Relaxed surfaces of Ca3Sc2Si3O12 (Ia-3d)

Miller indices refer to the conventional cell with roughly a = 12.2 Å. A slab's termination, or an adsorbate's site, needn't be the most stable one. Unless it was free, the lattice is the bulk crystal's, which may come from another functional.

A (110) slab (48 Ca, 192 O, 32 Sc and 48 Si atoms), relaxed in r2SCAN with the first 168 atoms held:
320
Lattice="10.602 0 0 -3.534 19.9913 0 0 0 32.333" pbc="T T F"
O 5.781 1.095 11.838
O 6.588 3.903 11.838
O -1.287 11.091 11.838
O -0.48 13.898 11.838
O 1.049 0.139 11.926
O 0.718 4.859 11.926
O 4.583 10.134 11.926
O 4.252 14.855 11.926
Si 2.65 0 12.282
Ca 0.883 2.499 12.282
Si -0.883 4.998 12.282
Ca 7.951 7.497 12.282
Si 6.184 9.996 12.282
Ca 4.417 12.495 12.282
Si 2.65 14.993 12.282
Ca 0.883 17.492 12.282
O 3.054 1.556 12.637
O 9.315 3.442 12.637
O 6.588 11.552 12.637
O 2.247 13.437 12.637
O 4.108 7.409 12.725
O 1.193 7.585 12.725
O -2.96 17.404 12.725
O 4.727 17.58 12.725
Si 6.184 0.625 13.364
O 7.786 1.002 13.421
O 4.583 3.996 13.421
Si 6.184 4.373 13.364
Ca 2.65 5.623 13.364
Ca 2.65 9.371 13.364
Si -0.883 10.62 13.364
O 0.718 10.997 13.421
O 8.117 13.992 13.421
Si -0.883 14.369 13.364
Ca 6.184 15.618 13.364
Ca 6.184 19.367 13.364
O 9.409 6.05 13.509
O 6.494 8.943 13.509
O 2.341 16.046 13.509
O -0.574 18.939 13.509
O 6.494 5.962 13.661
O -1.193 9.031 13.661
O -0.574 15.958 13.661
O 2.341 19.027 13.661
O -0.006 1.367 14.358
Sc 3.534 2.499 14.446
Sc 8.835 2.499 14.446
O 1.773 3.631 14.358
Sc 0 7.497 14.446
Sc 5.301 7.497 14.446
O 3.528 11.362 14.358
Sc 1.767 12.495 14.446
Sc 7.068 12.495 14.446
O 5.307 13.627 14.358
Sc -1.767 17.492 14.446
Sc 3.534 17.492 14.446
O 5.295 1.367 14.534
O 7.074 3.631 14.534
O -1.773 11.362 14.534
O 0.006 13.627 14.534
O 1.193 5.962 15.23
O 4.108 9.031 15.23
O 4.727 15.958 15.23
O -2.96 19.027 15.23
O 4.108 6.05 15.382
O 1.193 8.943 15.382
O 7.642 16.046 15.382
O 4.727 18.939 15.382
Si 0.883 0.625 15.528
O 2.485 1.002 15.47
O 9.884 3.996 15.47
Si 0.883 4.373 15.528
Ca 7.951 5.623 15.528
Ca 7.951 9.371 15.528
Si 4.417 10.62 15.528
O 6.019 10.997 15.47
O 2.816 13.992 15.47
Si 4.417 14.369 15.528
Ca 0.883 15.618 15.528
Ca 0.883 19.367 15.528
O -1.193 7.409 16.166
O 6.494 7.585 16.166
O 2.341 17.404 16.166
O -0.574 17.58 16.166
O 8.355 1.556 16.254
O 4.014 3.442 16.254
O 1.287 11.552 16.254
O 7.548 13.437 16.254
Si 7.951 0 16.61
Ca 6.184 2.499 16.61
Si 4.417 4.998 16.61
Ca 2.65 7.497 16.61
Si 0.883 9.996 16.61
Ca -0.883 12.495 16.61
Si -2.65 14.993 16.61
Ca 6.184 17.492 16.61
O 6.35 0.139 16.965
O 6.019 4.859 16.965
O -0.718 10.134 16.965
O -1.049 14.855 16.965
O 0.48 1.095 17.053
O 1.287 3.903 17.053
O 4.014 11.091 17.053
O 4.821 13.898 17.053
Ca 2.65 1.874 17.692
Ca 9.718 3.124 17.692
O 8.829 5.488 17.749
Si -0.883 6.872 17.692
Si 6.184 8.121 17.692
O 7.074 9.506 17.749
Ca 6.184 11.87 17.692
Ca 2.65 13.119 17.692
O 1.761 15.483 17.749
Si 2.65 16.868 17.692
Si -0.883 18.117 17.692
O 0.006 19.501 17.749
O 3.528 5.64 17.837
O 1.773 9.353 17.837
O 7.062 15.636 17.837
O 5.307 19.349 17.837
O 0.718 6.634 17.99
O 4.583 8.36 17.99
O 4.252 16.629 17.99
O -2.485 18.355 17.99
O 4.821 2.038 18.686
O 7.548 2.96 18.686
O 8.355 12.033 18.686
O 0.48 12.956 18.686
Sc 0 0 18.774
Sc 5.301 0 18.774
Sc 1.767 4.998 18.774
Sc 7.068 4.998 18.774
Sc -1.767 9.996 18.774
Sc 3.534 9.996 18.774
Sc 0 14.993 18.774
Sc 5.301 14.993 18.774
O 6.588 7.036 18.862
O -1.287 7.958 18.862
O -0.48 17.031 18.862
O 2.247 17.953 18.862
O 9.553 1.636 19.558
O 2.816 3.362 19.558
O 2.485 11.631 19.558
O 6.35 13.358 19.558
O 1.761 0.642 19.71
O 0.006 4.356 19.71
O 5.295 10.638 19.71
O 3.54 14.351 19.71
O 7.062 0.49 19.798
O 5.307 4.508 19.798
O -0.006 10.486 19.798
O -1.761 14.504 19.798
Si 7.951 1.874 19.856
Si 4.417 3.124 19.856
Ca 4.417 6.872 19.856
Ca 0.883 8.121 19.856
Si 0.883 11.87 19.856
Si 7.951 13.119 19.856
Ca -2.65 16.868 19.856
Ca 4.417 18.117 19.856
O 2.247 6.093 20.495
O 3.054 8.901 20.495
O 5.781 16.089 20.495
O 6.588 18.896 20.495
O 8.117 5.137 20.583
O 7.786 9.857 20.583
O 1.049 15.132 20.583
O 0.718 19.853 20.583
O 9.013 2.504 7.47
O 0.492 8.285 7.517
O 1.945 12.5 7.47
O 4.026 18.281 7.517
Ca 6.835 2.854 7.813
Ca -0.233 12.849 7.813
O 4.684 6.478 8.078
Ca 2.626 7.364 8.14
O -2.384 16.474 8.078
Ca 6.16 17.36 8.14
Si 0.923 9.652 8.152
Si 4.457 19.648 8.152
O 2.495 9.678 8.287
O 6.029 19.674 8.287
O 2.741 4.895 8.439
O 6.275 14.891 8.439
O 7.538 6.047 8.522
O 0.47 16.043 8.522
O 8.32 8.75 8.569
O 1.252 18.746 8.569
O 7.013 0.717 8.798
Ca -1.069 6.891 8.772
Ca 6.303 7.968 8.774
O -0.055 10.712 8.798
Ca 2.465 16.886 8.772
Ca -0.765 17.964 8.774
O 1.739 0.518 8.876
Si 9.487 3.056 8.891
O -0.17 4.397 8.892
Si 4.243 5.22 8.948
O 5.273 10.514 8.876
Si 2.419 13.051 8.891
O 3.363 14.393 8.892
Si 7.777 15.215 8.948
O 4.256 1.629 9.245
O 5.366 4.1 9.171
O 7.79 11.624 9.245
O -1.702 14.095 9.171
Si 2.699 1.616 9.425
Si 6.233 11.612 9.425
O 8.017 3.375 9.587
O 0.949 13.37 9.587
Sc 1.404 4.85 9.94
Sc 8.815 9.881 9.946
Sc 4.938 14.846 9.94
Sc 1.747 19.877 9.946
Sc 0.01 0.051 10.033
O 1.29 6.944 10.037
Sc 3.544 10.047 10.033
O 4.824 16.939 10.037
O 10.076 2.019 10.067
Sc 7.143 5.119 10.112
O 4.047 8.099 10.069
O 3.008 12.015 10.067
Sc 0.075 15.115 10.112
O -3.021 18.095 10.069
O 2.217 2.856 10.312
O 5.751 12.852 10.312
O 3.832 5.576 10.667
O 7.366 15.572 10.667
O -0.688 8.358 10.866
O 2.846 18.354 10.866
O 6.121 6.8 10.954
O 7.031 9.485 11.005
O -0.947 16.795 10.954
O -0.037 19.48 11.005
O 8.89 5.672 11.067
O 1.75 9.479 11.053
O 1.822 15.667 11.067
O 5.284 19.475 11.053
Ca 4.584 2.987 11.234
Si 4.54 7.034 11.174
Si 0.877 8.077 11.177
Ca 8.118 12.983 11.234
Si -2.528 17.03 11.174
Si 4.411 18.072 11.177
Ca 7.946 1.919 11.268
Ca 0.878 11.915 11.268
Ca 7.962 7.481 20.803
Ca 0.894 17.477 20.803
Si 9.708 4.986 20.928
Si 6.192 9.977 20.917
Si 2.64 14.982 20.928
Si -0.876 19.972 20.917
Ca 0.937 2.507 21.063
Ca 4.471 12.503 21.063
O 7.624 2.459 21.344
O -0.504 6.575 21.323
O 5.829 8.378 21.311
O 0.556 12.455 21.344
O 3.03 16.571 21.323
O -1.239 18.373 21.311
O 4.65 2.561 21.372
O 8.184 12.557 21.372
Si 2.635 5.627 22.016
Si 2.693 9.366 22.039
Si 6.169 15.623 22.016
Si 6.227 19.361 22.039
Ca 6.108 0.791 22.09
O 4.231 6.049 22.079
O 1.106 8.932 22.106
Ca -0.96 10.786 22.09
O -2.837 16.045 22.079
O 4.64 18.928 22.106
O 2.377 0.884 22.221
O -0.627 4.054 22.237
Ca 6.003 4.242 22.198
O 5.911 10.88 22.221
O 2.907 14.05 22.237
Ca -1.065 14.238 22.198
O 2.278 4.073 22.252
O 5.812 14.068 22.252
O 10.076 0.946 22.38
O 3.008 10.942 22.38
Sc 0.078 7.496 23.016
Sc 5.25 7.471 23.023
O 8.795 8.606 23.011
Sc -1.817 17.467 23.023
Sc 3.612 17.491 23.016
O 1.727 18.601 23.011
Sc 8.625 2.286 23.114
O 7.112 6.283 23.075
Sc 1.557 12.281 23.114
O 0.044 16.278 23.075
O 1.723 6.369 23.172
O 3.635 8.621 23.164
O 5.257 16.365 23.172
O 7.169 18.617 23.164
Sc 3.482 2.696 23.38
Sc 7.016 12.691 23.38
O 7.48 1.068 23.773
Si 8.266 5.504 23.846
Si 7.69 9.411 23.824
O 0.412 11.063 23.773
Si 1.198 15.5 23.846
Si 0.622 19.406 23.824
O 4.699 3.973 23.885
O -2.369 13.969 23.885
Ca 1.137 0.542 24.098
O 4.474 0.911 24.051
Ca 0.803 4.441 24.063
Ca 4.671 10.537 24.098
O 8.008 10.906 24.051
Ca 4.337 14.436 24.063
O 7.993 4.008 24.166
O 0.926 14.004 24.166
O -0.989 6.19 24.312
O 6.338 8.756 24.32
O 2.545 16.186 24.312
O -0.73 18.752 24.32
O 1.673 2.551 24.473
O 5.207 12.547 24.473

A (111) slab (36 Ca, 144 O, 24 Sc and 36 Si atoms), relaxed in r2SCAN with the first 93 atoms held:
240
Lattice="17.313 0 0 8.6565 14.9935 0 0 0 25.1474" pbc="T T F"
O 19.122 5.941 10.569
O 12.897 10.457 10.569
O 19.92 13.59 10.569
O 13.921 1.857 11.044
O 3.304 2.009 11.044
Sc 8.656 4.998 11.05
Sc 17.313 4.998 11.05
O 8.744 11.128 11.044
Sc 12.985 12.495 11.05
Sc 21.641 12.495 11.05
O 14.009 7.987 11.056
O 20.705 8.139 11.056
O 17.225 13.861 11.056
O 15.504 4.055 11.53
O 23.362 11.399 11.53
O 13.073 14.532 11.53
O 1.721 0.088 11.624
O 16.376 1.446 11.624
O 7.872 13.459 11.624
O 9.681 1.497 11.768
O 5.113 5.861 11.768
O 11.176 7.635 11.768
Si 3.246 0.625 11.933
Ca 11.903 0.625 11.933
Si 6.492 2.499 11.933
Si 15.149 2.499 11.933
Ca 3.246 4.373 11.933
Si 11.903 4.373 11.933
Si 7.574 8.121 11.933
Ca 16.231 8.121 11.933
Ca 10.821 9.996 11.933
Ca 19.477 9.996 11.933
Si 7.574 11.87 11.933
Ca 16.231 11.87 11.933
O 18.338 3.501 12.099
O 11.176 12.356 12.099
O 22.426 14.13 12.099
O 7.72 3.552 12.242
O 10.377 4.91 12.242
O 7.872 6.532 12.242
O 6.848 0.943 12.336
O 13.073 5.459 12.336
O 6.049 8.592 12.336
Sc 0 0 12.817
Sc 8.656 0 12.817
O 11.96 2.989 12.823
O 5.265 3.141 12.823
O 17.225 6.13 12.811
Sc 4.328 7.497 12.817
Sc 12.985 7.497 12.817
O 8.744 8.863 12.823
O 20.705 11.852 12.811
O 14.009 12.005 12.811
O 19.92 6.402 13.297
O 12.897 9.535 13.297
O 19.122 14.051 13.297
O 18.097 8.461 13.391
O 15.592 10.084 13.391
O 18.25 11.442 13.391
O 3.544 0.863 13.535
O 14.794 2.638 13.535
O 7.632 11.493 13.535
Ca 9.739 3.124 13.7
Si 18.395 3.124 13.7
Ca 6.492 4.998 13.7
Ca 15.149 4.998 13.7
Ca 9.739 6.872 13.7
Si 18.395 6.872 13.7
Si 14.067 10.62 13.7
Ca 22.723 10.62 13.7
Si 10.821 12.495 13.7
Si 19.477 12.495 13.7
Ca 14.067 14.369 13.7
Si 22.723 14.369 13.7
O 14.794 7.358 13.866
O 20.857 9.133 13.866
O 16.288 13.496 13.866
O 18.097 1.534 14.009
O 9.593 13.547 14.009
O 24.249 14.906 14.009
O 12.897 0.461 14.103
O 2.607 3.594 14.103
O 10.465 10.938 14.103
O 8.744 1.132 14.578
Sc 4.328 2.499 14.584
Sc 12.985 2.499 14.584
O 17.225 3.866 14.59
O 5.265 6.854 14.578
O 11.96 7.007 14.578
Sc 8.656 9.996 14.584
Sc 17.313 9.996 14.584
O 22.666 12.985 14.59
O 12.048 13.137 14.59
Sc 0 0 7.404
O 5.579 2.85 7.565
O 12.055 3.406 7.565
O 16.875 5.084 7.583
O 8.335 8.737 7.565
O 21.786 12.072 7.583
O 13.279 12.831 7.583
O 16.847 1.938 7.763
Sc 13.163 7.537 7.784
Sc 21.517 7.631 7.784
O 24.524 13.62 7.763
O 10.568 14.428 7.763
Sc 17.259 14.818 7.784
O 14.669 6.464 7.893
O 16.895 7.998 7.93
O 21.694 9.472 7.893
O 19.252 10.632 7.93
O 15.792 11.356 7.93
O 15.576 14.051 7.893
Si 16.432 3.525 8.302
Si 16.283 6.559 8.275
Si 20.804 10.822 8.275
Si 23.358 12.468 8.302
Si 14.851 12.606 8.275
Si 12.15 13.994 8.302
O 13.724 0.742 8.431
O 2.437 2.737 8.431
O 9.808 11.514 8.431
Ca 19.353 4.797 8.491
Ca 11.791 10.828 8.491
Ca 20.795 14.362 8.491
O 19.857 7.257 8.575
O 13.669 9.161 8.575
O 18.412 13.568 8.575
O 4.339 0.281 8.708
Ca 7.272 3.174 8.679
O 14.9 3.617 8.708
Ca 10.928 4.711 8.679
Ca 7.769 7.109 8.679
O 6.731 11.095 8.708
Sc 17.313 9.996 8.831
Sc 4.273 2.418 8.919
Sc 13.082 2.492 8.919
Sc 8.614 10.084 8.919
O 8.529 1.16 9.191
O 12.044 6.806 9.191
O 5.396 7.027 9.191
O 17.485 3.729 9.519
O 11.8 12.98 9.519
O 22.654 13.278 9.519
O 11.179 1.338 9.624
O 4.226 4.643 9.624
O 10.565 9.012 9.624
O 9.387 3.435 9.823
O 6.938 5.147 9.823
O 9.645 6.411 9.823
O 16.26 6.321 9.908
O 21.022 10.921 9.908
O 14.657 12.745 9.908
Ca 6.286 0.07 10.143
Ca 14.11 5.409 10.143
Ca 5.574 9.515 10.143
Ca 15.007 0.105 10.22
Ca 1.244 1.945 10.22
Si 9.745 1.854 10.151
Si 5.39 5.627 10.151
Si 10.835 7.512 10.151
Si 19.45 7.505 10.18
Si 14.087 9.39 10.18
Ca 9.719 12.944 10.22
Si 18.401 13.092 10.18
O 6.088 2.367 10.363
O 12.219 4.088 10.363
O 7.663 8.538 10.363
O 18.266 8.615 10.36
O 15.64 9.86 10.36
O 18.032 11.512 10.36
O 6.029 1.412 15.043
O 13.076 4.515 15.043
O 6.865 9.067 15.043
O 7.909 3.496 15.117
O 10.331 5.102 15.117
O 7.729 6.396 15.117
O 18.247 6.469 15.283
O 13.792 10.95 15.283
O 19.9 12.567 15.283
Si 7.589 1.927 15.471
O 11.044 2.338 15.547
O 5.16 4.26 15.547
Si 11.85 5.608 15.471
Si 6.531 7.458 15.471
Si 15.102 7.565 15.482
O 9.766 8.395 15.547
Si 20.524 9.296 15.482
Si 16.313 13.126 15.482
Ca 16.259 1.85 15.646
Ca 20.599 5.743 15.623
Ca 11.987 9.276 15.623
Ca 24.894 13.156 15.646
Ca 10.786 14.981 15.646
Ca 19.352 14.968 15.623
O 16.403 8.606 15.864
O 18.971 9.902 15.864
O 16.565 11.478 15.864
O 15.499 6.104 16.074
O 21.59 10.37 16.074
O 14.85 13.512 16.074
Sc 17.13 4.814 16.306
O 20.428 7.925 16.3
O 13.962 8.333 16.3
Sc 21.892 12.428 16.306
Sc 12.917 12.745 16.306
O 17.549 13.729 16.3
O 13.637 1.961 16.542
O 3.536 2.203 16.542
O 8.797 10.83 16.542
Sc 8.656 4.998 16.583
O 15.384 0.015 16.835
O 0.978 1.663 16.835
O 9.608 13.315 16.835
Si 13.881 0.43 16.87
Si 2.088 2.757 16.87
Ca 18.378 7.919 16.869
Ca 14.982 10.112 16.869
Si 10 11.807 16.87
Ca 18.579 11.956 16.869
O 7.67 1.548 17.011
O 19.015 4.279 17.018
O 12.137 5.869 17.011
O 6.162 7.577 17.011
O 11.511 11.38 17.018
O 21.413 14.329 17.018
Si 10.399 2.361 17.057
O 15.916 3.619 17.06
Si 5.502 4.807 17.057
Si 10.069 7.825 17.057
O 23.533 11.974 17.06
O 12.489 14.393 17.06
Ca 5.638 0.682 17.204
Ca 13.903 4.541 17.204
Ca 6.428 9.77 17.204
O 9.87 3.713 17.604
O 6.937 4.589 17.604
O 9.163 6.691 17.604
O 10.63 0.984 17.724
O 4.194 5.296 17.724
O 11.146 8.714 17.724

A (411) slab (48 Ca, 192 O, 32 Sc and 48 Si atoms), relaxed in r2SCAN with the first 118 atoms held:
320
Lattice="17.313 0 0 -8.6565 18.3632 0 0 0 26.4438" pbc="T T F"
Ca -2.164 7.651 11.125
Ca 6.492 7.651 11.125
Si -2.164 16.833 11.125
Si 6.492 16.833 11.125
O 8.569 9.089 11.197
O 2.519 10.921 11.18
O 6.936 1.781 11.326
O -0.784 9.746 11.429
O 12.2 0.73 11.488
Si -1.082 4.081 11.485
Ca 7.574 4.081 11.485
O -5.265 11.743 11.471
Ca -3.246 13.262 11.485
Si 5.41 13.262 11.485
O 11.264 6.272 11.606
O 5.353 11.619 11.558
O 4.24 1.387 11.72
O 9.593 12.413 11.707
O -1.809 15.33 11.694
Sc 4.328 5.101 11.846
Sc 12.985 5.101 11.846
Sc 0 14.282 11.846
Sc 8.656 14.282 11.846
O 1.025 16.11 11.838
O -1.025 12.454 11.854
O 4.416 8.815 11.972
O 1.809 13.235 11.998
O 7.72 16.152 11.985
O 14.706 3.929 12.086
O -5.353 16.946 12.134
Ca 1.082 6.121 12.207
Si 9.739 6.121 12.207
O -3.544 9.472 12.204
Si -5.41 15.303 12.207
Ca 3.246 15.303 12.207
O 5.265 16.822 12.222
O 9.441 0.456 12.263
O 1.721 8.421 12.366
O 0.088 1.113 12.495
O -2.519 17.644 12.512
Ca 2.164 2.55 12.568
Ca 10.821 2.55 12.568
O 0.088 3.988 12.64
O 6.137 5.82 12.623
Si 2.164 11.732 12.568
Si 10.821 11.732 12.568
O -6.936 15.043 12.769
O 9.441 4.645 12.872
O 13.921 6.642 12.913
Si 3.246 8.161 12.928
Ca 11.903 8.161 12.928
O 5.113 13.992 12.931
Ca -7.574 17.343 12.928
Si 1.082 17.343 12.928
O 14.706 1.172 13.049
O 3.304 6.518 13.001
O 10.465 10.229 13.137
O -0.937 7.312 13.15
O -4.24 14.649 13.163
Sc 4.328 0 13.289
Sc 12.985 0 13.289
O 9.681 7.354 13.297
Sc 0 9.182 13.289
Sc 8.656 9.182 13.289
O 7.632 11.01 13.281
O 4.24 3.714 13.415
O 6.848 8.134 13.441
O 0.937 11.051 13.428
O 2.607 17.192 13.529
Ca 7.574 1.02 13.65
Si 16.231 1.02 13.65
O 12.2 4.371 13.647
Si -3.246 10.202 13.65
Ca 5.41 10.202 13.65
O -3.304 11.845 13.577
O 3.392 11.721 13.664
O 7.872 13.718 13.706
O 6.936 3.32 13.809
O -0.088 14.375 13.938
Si -2.164 6.631 14.01
Si 6.492 6.631 14.01
O 11.176 12.543 13.955
Ca -2.164 15.813 14.01
Ca 6.492 15.813 14.01
O 2.519 0.719 14.065
O -0.088 17.251 14.083
O -1.721 9.942 14.212
O 7.872 17.907 14.315
O 5.353 1.417 14.444
O 12.048 1.541 14.356
Si 5.41 3.061 14.371
Ca 14.067 3.061 14.371
O 3.544 8.891 14.373
Ca -1.082 12.242 14.371
Si 7.574 12.242 14.371
O 2.607 14.434 14.492
O 9.593 2.211 14.593
O -1.809 5.128 14.58
O -4.416 9.548 14.606
O -1.025 2.253 14.74
Sc 0 4.081 14.732
Sc 8.656 4.081 14.732
O 1.025 5.909 14.724
Sc -4.328 13.262 14.732
Sc 4.328 13.262 14.732
O 1.809 3.034 14.884
O 7.72 5.95 14.87
O -4.24 16.977 14.858
O 11.96 6.745 15.019
O 6.049 12.091 14.972
Ca 3.246 5.101 15.092
Si 11.903 5.101 15.092
O 5.265 6.62 15.107
O 0.784 8.617 15.148
Si 1.082 14.282 15.092
Ca 9.739 14.282 15.092
O 5.113 17.633 15.09
O -6.936 16.583 15.251
O 4.881 0.282 6.938
O -1.839 10.004 7.333
O 1.575 11.577 7.422
Sc -0.203 11.449 7.505
O -1.178 13.176 7.485
Sc 4.591 1.95 7.554
O 13.005 5.841 7.58
Sc 8.575 11.181 7.626
O 9.199 12.85 7.695
O 5.423 13.938 7.79
Sc 12.663 2.294 7.88
O 3.49 6.504 7.911
Ca -3.426 12.318 7.923
Si 7.198 2.904 7.998
O -5.019 13.798 7.964
O -1.005 15.866 8.008
Ca -0.884 3.201 8.112
O -1.622 5.424 8.09
O 8.594 16.413 8.149
Ca -2.104 17.839 8.213
O 10.979 2.844 8.335
Si 6.65 8.69 8.286
Si 5.369 12.451 8.302
Ca 6.865 17.738 8.312
O 16.691 1.123 8.377
O 7.938 1.569 8.441
O 6.818 11.825 8.393
O 2.515 14.814 8.446
O 3.439 3.435 8.472
O 14.064 3.498 8.461
Si 14.116 5.215 8.509
Si -2.028 8.935 8.452
Ca 5.089 5.184 8.562
Si -1.199 14.377 8.606
Ca 7.709 14.366 8.598
O 7.572 4.321 8.688
O 6.819 7.101 8.688
O -5.051 11.059 8.709
O 0.971 4.276 8.8
O 4.162 11.612 8.784
O -6.034 16.519 8.769
O 9.601 7.908 8.913
O 12.979 0.692 8.963
Sc 0.063 6.06 9.041
O -0.781 8.091 8.986
Sc -4.442 15.24 8.997
Sc 4.22 15.226 9.04
Sc 8.667 6.133 9.051
O 10.381 5.161 9.207
Ca 11.89 6.999 9.168
O -3.352 8.594 9.242
Si 3.219 7.184 9.317
O 9.368 10.544 9.3
Ca 2.008 12.757 9.287
O -2.666 14.14 9.299
Si -7.559 16.346 9.283
Ca 1 16.254 9.306
O 5.188 1.376 9.359
O 3.278 8.809 9.351
Ca 10.894 12.769 9.376
O 10.372 0.203 9.51
Si 2.228 3.529 9.562
O -0.011 11.262 9.568
Si 10.704 3.659 9.727
O 6.153 9.415 9.662
O 0.004 14.187 9.738
O 6.164 16.039 9.718
O 1.673 6.928 9.908
O 13.806 5.792 10.04
Si 9.733 9.111 10.026
O 9.442 14.878 10.004
O -3.365 16.885 10.006
O 1.838 2.012 10.085
Ca 1.176 9.3 10.123
O -2.593 11.292 10.112
O 3.431 16.768 10.124
Ca -5.318 18.243 10.075
Si 3.215 18.358 10.061
Sc 0.011 1.017 10.279
O 4.394 6.506 10.311
Sc -4.44 10.269 10.298
O -0.93 17.553 10.306
Sc 8.695 0.977 10.38
O -1.019 2.892 10.397
Sc 4.266 10.196 10.383
O -7.65 17.588 10.388
O 4.276 13.858 10.496
O 9.506 2.954 10.585
O 11.243 8.945 10.593
O 6.818 18.34 10.583
O 12.024 3.562 10.714
O 5.386 3.718 10.686
Ca 14.169 1.944 10.84
Si 5.419 2.073 10.817
O -0.762 5.57 10.816
Si -1.109 11.224 10.773
O -5.132 14.566 10.789
Ca 7.632 11.24 10.866
O 6.935 13.5 10.887
O 2.57 4.32 10.98
O 8.542 6.219 11.045
Ca 10.654 10.679 15.32
Si 2.222 1.538 15.437
O -2.516 7.432 15.391
O 8.762 9.285 15.385
Ca 2.21 10.775 15.417
Si 10.83 1.513 15.452
O 8.754 12.183 15.547
O -2.523 13.915 15.529
O 10.378 4.796 15.627
O 0.775 12.766 15.731
O 5.098 3.773 15.818
Si 1.041 7.129 15.819
Si -5.418 16.341 15.804
O -5.421 14.666 15.876
O 5.376 14.859 15.887
O 10.46 0.029 15.975
Ca 9.587 7.047 15.966
O 6.03 9.365 16.004
O 13.046 4.545 16.102
Ca 3.282 16.307 16.13
Sc 4.356 8.136 16.17
Sc 13.036 8.177 16.21
O 1.025 15.448 16.188
Sc 8.664 17.558 16.164
O 7.627 0.707 16.268
O 0.968 0.918 16.297
O 14.023 1.689 16.346
O 7.95 15.357 16.329
Sc 0.036 17.269 16.315
O 2.563 7.04 16.422
Si 14.02 0.049 16.523
O 3.418 1.52 16.523
Ca -1.011 9.054 16.489
O -4.431 11.643 16.467
O 3.551 12.497 16.472
O -1.873 16.263 16.451
O 7.96 3.319 16.606
Si 7.578 9.177 16.582
Ca -3.278 18.331 16.638
O 11.257 2.32 16.829
O 0.032 4.092 16.819
Ca -1.983 5.62 17.035
Ca 6.447 5.885 16.98
O -0.058 7.005 16.996
Si 6.479 14.636 17.027
Si -2.185 14.722 16.992
O 6.92 18.152 16.978
O 11.509 9.49 17.142
O -1.702 11.516 17.082
O 7.795 7.719 17.185
O -3.038 9.391 17.217
O 3.394 9.729 17.24
Ca 16.154 2.018 17.253
O -5.22 16.905 17.312
Si -3.156 10.982 17.396
Ca 5.403 11.272 17.416
O 6.814 13.112 17.378
Si 7.672 1.822 17.464
Sc 13.173 3.119 17.533
O 0.848 10.314 17.537
O 7.854 4.354 17.65
O 7.744 10.448 17.617
Sc 8.596 12.228 17.6
Sc 0.089 12.38 17.58
O 4.207 17.986 17.551
O -0.837 14.122 17.739
Si 1.17 3.563 17.794
O 2.553 4.309 17.766
Si 11.868 10.94 17.754
Sc 4.384 2.867 17.876
Ca 9.96 3.871 17.933
O 10.635 6.361 17.922
O 13.346 6.759 17.872
O 10.62 11.906 17.864
O 3.28 14.79 17.901
O 6.154 1.848 17.977
O 14.891 3.671 18.045
O 4.806 7.168 17.957
Si 3.277 13.173 18.024
O -3.4 14.543 18.003
Si 8.458 15.534 18.048
O 9.222 16.921 18.137
Ca 10.747 0.422 18.247
Si 12.086 5.89 18.237
Si 2.106 9.565 18.166
Ca -5.477 14.632 18.19
O 0.668 17.214 18.175
O 9.367 14.226 18.257
Ca 2.229 0.449 18.388
O 6.856 15.435 18.436
O 8.926 1.841 18.452
O 1.707 12.879 18.526
Ca 1.108 15.167 18.534
O 4.851 5.802 18.553
O 0.736 2.349 18.661
Ca 2.775 6.493 18.665
O 12.112 4.417 18.837
O -4.147 11.107 18.754
O 4.305 12.377 18.929
O 3.618 1.85 19.177
O 2.041 8.537 19.311
